Relaxed structures: P4/mbm Nb3B2(111) on P63/mmc Ru(10-10)

1 cell of Nb3B2(111) on 4 of Ru(10-10), with [10-1] along [2-42-3]; the film is strained by −1.5% and −2.6% in the plane and +1.3% along its normal. The learned potential PET-MAD placed the film on the substrate, for up to three pairs of terminations. DFT then relaxed up to 6 Å on each side of the interface, with the rest of the substrate held and the rest of the film rigid, and the same atoms of each slab alone.

The interface (20 B, 30 Nb and 40 Ru atoms), relaxed in r2SCAN+rVV10:
90
Lattice="5.3983 4.2669 0 -5.3983 4.2669 0 0 0 38.4" pbc="T T F"
Ru -2.698 3.196 7.224
Ru 0.001 3.196 7.224
Ru 2.7 3.196 7.224
Ru 0.001 7.463 7.224
Ru -4.047 5.33 7.886
Ru -1.348 5.33 7.886
Ru 1.352 5.33 7.886
Ru 4.051 5.33 7.886
Ru -1.35 3.199 9.41
Ru 1.349 3.199 9.41
Ru -1.35 7.466 9.41
Ru 1.349 7.466 9.41
Ru 0 1.065 10.179
Ru -2.699 5.332 10.179
Ru 0 5.332 10.179
Ru 2.699 5.332 10.179
Ru -2.7 3.2 11.764
Ru -0.001 3.2 11.764
Ru 2.698 3.2 11.764
Ru -0.001 7.466 11.764
Ru 1.342 1.066 12.523
Ru -1.345 5.333 12.528
Ru 1.353 5.333 12.531
Ru 4.037 5.333 12.535
Ru -1.369 3.188 14.101
Ru 1.326 3.204 14.092
Ru 4.029 3.21 14.101
Ru 1.326 7.461 14.092
Ru -0.057 1.066 14.842
Ru -2.679 5.333 14.835
Ru -0.015 5.333 14.828
Ru 2.694 5.333 14.899
Ru -2.727 3.136 16.402
Ru -0.014 3.237 16.415
Ru 2.671 3.262 16.402
Ru -0.014 7.428 16.415
Ru -4.035 5.333 16.957
Ru -1.386 5.332 17.116
Ru -1.256 1.065 17.415
Ru 1.326 5.332 17.381
B -2.796 5.332 18.636
Nb -1.733 3.228 18.888
Nb 3.665 3.169 18.887
Nb 0.923 2.636 19.029
Nb -4.475 3.761 19.029
B -0.775 1.065 19.773
Nb 2.182 5.332 19.999
B -0.029 4.449 20.392
B -0.029 6.215 20.391
Nb -2.227 5.332 20.823
B 0.687 1.065 20.887
Nb -0.997 2.593 21.674
Nb -3.696 3.19 21.688
Nb 1.702 3.206 21.687
Nb 4.402 3.804 21.674
B 2.694 5.332 22.462
Nb 0.239 5.332 22.657
B -1.972 4.423 23.036
B -1.972 6.24 23.036
Nb 1.214 1.065 23.404
B -1.239 1.065 23.564
Nb -2.946 2.592 24.349
Nb -0.248 3.199 24.349
Nb 2.453 3.804 24.348
Nb -0.249 7.464 24.349
B 0.751 5.329 25.123
Nb -1.714 5.332 25.296
B 1.481 1.973 25.681
B -3.924 4.424 25.682
Nb -0.743 1.065 26.055
B 2.201 5.331 26.213
Nb -2.211 3.207 27.038
Nb 3.187 3.188 27.038
Nb 0.491 3.806 27.002
Nb 0.49 6.858 27.002
B -1.211 5.331 27.813
Nb -3.683 5.33 27.941
B -0.48 1.985 28.342
B 4.92 4.412 28.344
Nb 2.672 5.331 28.625
B 0.261 5.33 28.912
Nb 1.275 3.182 29.723
Nb -1.432 3.796 29.709
Nb -1.432 6.869 29.708
Nb 1.275 7.48 29.727
B -3.224 5.334 30.28
Nb -0.32 1.068 30.505
B 2.924 4.489 30.835
B 2.92 6.175 30.835
Nb 0.814 5.33 31.204

The strained slab of P4/mbm Nb3B2(111) alone (20 B and 30 Nb atoms), relaxed in r2SCAN+rVV10:
50
Lattice="5.3983 4.2669 0 -5.3983 4.2669 0 0 0 25.92" pbc="T T F"
B -2.88 5.33 6.61
Nb -1.84 3.221 7.041
Nb 3.558 3.17 7.041
Nb 0.908 2.549 7.261
Nb -4.491 3.843 7.261
B -0.829 1.063 7.916
Nb 2.138 5.33 8.217
B -0.104 4.437 8.465
B -0.104 6.222 8.465
Nb -2.297 5.329 8.91
B 0.637 1.063 9.068
Nb -1.063 2.586 9.819
Nb -3.758 3.185 9.816
Nb 1.64 3.207 9.816
Nb 4.335 3.807 9.819
B 2.639 5.33 10.611
Nb 0.164 5.329 10.785
B -2.03 4.424 11.162
B -2.03 6.235 11.162
Nb 1.157 1.063 11.541
B -1.299 1.063 11.709
Nb -3.011 2.59 12.486
Nb -0.313 3.197 12.487
Nb 2.388 3.802 12.486
Nb -0.314 7.462 12.486
B 0.686 5.327 13.261
Nb -1.779 5.33 13.434
B 1.416 1.971 13.818
B -3.989 4.422 13.819
Nb -0.808 1.063 14.193
B 2.136 5.329 14.351
Nb 0.426 3.804 15.139
Nb 0.425 6.856 15.139
Nb -2.276 3.205 15.176
Nb 3.122 3.186 15.175
B -1.276 5.329 15.95
Nb -3.748 5.328 16.078
B -0.545 1.983 16.479
B 4.855 4.41 16.481
Nb 2.607 5.329 16.762
B 0.196 5.328 17.05
Nb -1.497 3.793 17.846
Nb -1.497 6.867 17.845
Nb 1.21 3.18 17.86
Nb 1.21 7.478 17.864
B -3.289 5.332 18.417
Nb -0.385 1.066 18.642
B 2.859 4.487 18.972
B 2.855 6.173 18.972
Nb 0.749 5.328 19.341

The interface (20 B, 30 Nb and 40 Ru atoms), relaxed in r2SCAN+rVV10:
90
Lattice="5.3983 4.2669 0 -5.3983 4.2669 0 0 0 38.4" pbc="T T F"
Ru -2.698 3.196 7.308
Ru 0.001 3.196 7.308
Ru 2.7 3.196 7.308
Ru 0.001 7.463 7.308
Ru -4.047 5.33 7.97
Ru -1.348 5.33 7.97
Ru 1.352 5.33 7.97
Ru 4.051 5.33 7.97
Ru -1.35 3.199 9.494
Ru 1.349 3.199 9.494
Ru -1.35 7.466 9.494
Ru 1.349 7.466 9.494
Ru 0 1.065 10.263
Ru -2.699 5.332 10.263
Ru 0 5.332 10.263
Ru 2.699 5.332 10.263
Ru -2.7 3.2 11.848
Ru -0.001 3.2 11.848
Ru 2.698 3.2 11.848
Ru -0.001 7.466 11.848
Ru 1.349 1.071 12.615
Ru -1.348 5.337 12.618
Ru 1.349 5.328 12.615
Ru 4.05 5.329 12.618
Ru -1.363 3.199 14.174
Ru 1.353 3.199 14.201
Ru 4.026 3.199 14.208
Ru 1.315 7.466 14.169
Ru -0.018 1.06 14.945
Ru -2.705 5.329 14.927
Ru -0.018 5.339 14.945
Ru 2.694 5.337 14.927
Ru -2.692 3.2 16.382
Ru 0.03 3.2 16.509
Ru 2.72 3.2 16.486
Ru -0.048 7.466 16.586
Ru -1.343 1.088 17.27
Ru -4.04 5.206 17.265
Ru -1.343 5.311 17.27
Ru 1.358 5.46 17.265
B 0.389 2.327 18.491
B 0.389 4.072 18.491
B 1.224 7.467 18.675
Nb -1.759 3.2 18.88
Nb 2.221 5.218 19.646
Nb -3.177 5.449 19.646
Nb -0.496 0.441 19.706
Nb -0.496 5.959 19.706
B 3.227 3.2 20.569
Nb 0.715 3.2 20.725
B -1.509 2.271 21.048
B -1.509 4.128 21.048
Nb -3.695 3.2 21.397
B -0.723 7.467 21.622
Nb 0.248 1.067 22.376
Nb 2.95 4.72 22.386
Nb 0.248 5.332 22.376
Nb -2.448 5.947 22.386
B 1.244 3.2 23.168
Nb -1.218 3.2 23.316
B -3.425 4.099 23.698
B 1.974 6.566 23.698
Nb -0.233 7.466 24.09
B 2.702 3.202 24.264
Nb 1.002 1.672 25.035
Nb 1.001 4.726 25.036
Nb -1.7 5.332 25.036
Nb 3.7 5.334 25.036
B -0.7 3.197 25.81
Nb -3.169 3.199 25.978
B 0.015 6.558 26.356
B 0.015 8.375 26.356
Nb 3.203 3.199 26.747
B 0.746 3.199 26.914
Nb -0.969 1.675 27.686
Nb -0.97 4.723 27.684
Nb -3.676 5.338 27.708
Nb 1.722 5.326 27.709
B -2.691 3.199 28.43
Nb 0.253 7.465 28.582
B 3.475 4.122 29.033
B -1.921 6.543 29.032
Nb 1.247 3.198 29.328
B -1.256 3.199 29.535
Nb -2.951 4.689 30.272
Nb 2.446 5.976 30.274
Nb -0.242 1.099 30.485
Nb -0.239 5.301 30.487
B 0.692 7.466 30.978
Nb 3.771 3.198 31.133

The strained slab of P4/mbm Nb3B2(111) alone (20 B and 30 Nb atoms), relaxed in r2SCAN+rVV10:
50
Lattice="5.3983 4.2669 0 -5.3983 4.2669 0 0 0 25.6" pbc="T T F"
B 0.294 2.373 6.497
B 0.296 4.027 6.497
Nb -1.782 3.201 6.827
B 1.233 7.467 7.066
Nb 2.121 5.226 7.488
Nb -3.278 5.444 7.487
Nb -0.5 0.481 7.652
Nb -0.5 5.92 7.652
B 3.206 3.201 8.445
Nb 0.733 3.201 8.7
B -1.536 2.278 8.958
B -1.536 4.123 8.958
Nb -3.712 3.201 9.394
B -0.763 7.467 9.535
Nb 0.221 1.07 10.296
Nb 2.921 4.721 10.308
Nb 0.221 5.332 10.296
Nb -2.477 5.948 10.309
B 1.221 3.201 11.105
Nb -1.245 3.2 11.259
B -3.451 4.107 11.637
B 1.947 6.56 11.637
Nb -0.264 7.467 12.024
B 2.671 3.203 12.199
Nb 0.971 1.673 12.969
Nb 0.97 4.727 12.97
Nb -1.731 5.333 12.97
Nb 3.669 5.335 12.97
B -0.731 3.198 13.744
Nb -3.2 3.2 13.912
B -0.016 6.559 14.291
B -0.016 8.376 14.29
Nb 3.172 3.2 14.681
B 0.714 3.2 14.848
Nb -1 1.676 15.62
Nb -1.001 4.724 15.618
Nb -3.707 5.338 15.643
Nb 1.691 5.327 15.643
B -2.722 3.2 16.365
Nb 0.222 7.466 16.516
B 3.444 4.123 16.967
B -1.952 6.544 16.966
Nb 1.216 3.199 17.262
B -1.287 3.2 17.47
Nb -2.982 4.69 18.207
Nb 2.415 5.977 18.208
Nb -0.273 1.1 18.42
Nb -0.27 5.302 18.422
B 0.661 7.467 18.913
Nb 3.74 3.199 19.067

The interface (20 B, 30 Nb and 40 Ru atoms), relaxed in r2SCAN+rVV10:
90
Lattice="5.3983 4.2669 0 -5.3983 4.2669 0 0 0 38.4" pbc="T T F"
Ru -2.698 3.196 7.211
Ru 0.001 3.196 7.211
Ru 2.7 3.196 7.211
Ru 0.001 7.463 7.211
Ru -4.047 5.33 7.873
Ru -1.348 5.33 7.873
Ru 1.352 5.33 7.873
Ru 4.051 5.33 7.873
Ru -1.35 3.199 9.396
Ru 1.349 3.199 9.396
Ru -1.35 7.466 9.396
Ru 1.349 7.466 9.396
Ru 0 1.065 10.166
Ru -2.699 5.332 10.166
Ru 0 5.332 10.166
Ru 2.699 5.332 10.166
Ru -2.7 3.2 11.751
Ru -0.001 3.2 11.751
Ru 2.698 3.2 11.751
Ru -0.001 7.466 11.751
Ru -4.047 5.318 12.51
Ru -1.35 5.331 12.536
Ru 1.348 5.334 12.509
Ru 4.05 5.323 12.533
Ru -1.335 3.183 14.085
Ru 1.388 3.187 14.062
Ru -1.358 7.444 14.138
Ru 1.352 7.456 14.091
Ru 0.011 1.036 14.815
Ru -2.701 5.304 14.837
Ru 0.009 5.318 14.824
Ru 2.703 5.333 14.824
Ru 0.028 3.175 16.31
Ru -2.73 3.181 16.44
Ru 2.683 3.158 16.409
Ru 0.022 7.441 16.496
Ru -1.305 5.278 17.124
Ru 4.065 5.258 17.081
Ru 1.355 5.306 17.188
Ru 1.292 1.112 17.25
B -3.641 2.909 18.534
Nb -1.102 2.969 18.677
Nb 2.684 4.915 19.394
Nb -2.712 5.174 19.417
Nb -0.021 0.157 19.484
Nb -0.015 5.73 19.507
B -1.694 7.187 20.368
Nb 1.256 2.904 20.582
B -0.981 1.981 20.817
B -0.965 3.853 20.842
Nb -3.165 2.913 21.171
B -0.213 7.193 21.404
Nb 0.775 0.787 22.146
Nb 3.472 4.441 22.177
Nb 0.776 5.044 22.151
Nb -1.923 5.657 22.185
B 1.764 2.915 22.959
Nb -0.699 2.913 23.114
B -2.903 3.815 23.481
B 2.496 6.282 23.481
Nb 0.294 7.183 23.872
B 3.231 2.915 24.052
Nb 1.524 1.388 24.821
Nb 1.524 4.442 24.822
Nb -1.177 5.047 24.822
Nb 4.222 5.05 24.822
B -0.178 2.913 25.596
Nb -2.642 2.915 25.769
B 0.546 6.274 26.155
B 0.553 8.091 26.154
Nb -1.67 7.183 26.529
B 1.268 2.915 26.681
Nb -0.438 1.389 27.474
Nb -0.44 4.44 27.473
Nb -3.145 5.046 27.499
Nb 2.253 5.05 27.499
B -2.17 2.915 28.245
Nb 0.781 7.18 28.385
B 4.005 3.844 28.817
B -1.393 6.253 28.817
Nb 1.753 2.915 29.066
B -0.747 2.915 29.322
Nb -2.425 4.459 30.146
Nb 2.975 5.639 30.146
Nb 0.337 0.88 30.312
Nb 0.341 4.953 30.317
B 1.223 7.183 30.718
Nb -1.164 7.183 30.953
B 2.158 2.09 31.256
B 2.159 3.743 31.255

The strained slab of P4/mbm Nb3B2(111) alone (20 B and 30 Nb atoms), relaxed in r2SCAN+rVV10:
50
Lattice="5.3983 4.2669 0 -5.3983 4.2669 0 0 0 25.6" pbc="T T F"
Nb -1.308 2.61 6.528
B 1.796 6.877 6.691
Nb 2.732 4.69 7.199
Nb -2.666 4.797 7.199
Nb 0.068 5.389 7.389
Nb 0.068 8.365 7.389
B -1.643 6.877 8.115
Nb 1.287 2.61 8.324
B -0.965 1.685 8.609
B -0.965 3.535 8.609
Nb -3.14 2.61 9.073
B -0.191 6.877 9.222
Nb 3.489 4.126 9.973
Nb 0.786 4.732 9.958
Nb -4.612 4.755 9.958
Nb -1.91 5.361 9.973
B 1.79 2.61 10.756
Nb -0.68 2.61 10.915
B -2.885 3.518 11.306
B 2.513 5.969 11.306
Nb 0.306 6.877 11.689
B 3.245 2.61 11.863
Nb 1.535 4.137 12.632
Nb -1.166 4.742 12.632
Nb 4.233 4.745 12.632
Nb -3.863 5.35 12.631
B -0.167 2.607 13.406
Nb -2.631 2.611 13.579
B 0.557 5.969 13.964
B 0.564 7.786 13.964
Nb -1.659 6.878 14.338
B 1.279 2.61 14.491
Nb -0.427 1.084 15.284
Nb -0.429 4.135 15.283
Nb -3.134 4.741 15.309
Nb 2.264 4.745 15.309
B -2.159 2.61 16.055
Nb 0.792 6.875 16.195
B 4.016 3.539 16.626
B -1.382 5.948 16.627
Nb 1.764 2.61 16.876
B -0.736 2.61 17.132
Nb -2.414 4.154 17.956
Nb 2.986 5.334 17.956
Nb 0.348 0.575 18.122
Nb 0.352 4.648 18.127
B 1.234 6.878 18.528
Nb -1.153 6.878 18.763
B 2.169 1.785 19.066
B 2.17 3.438 19.065
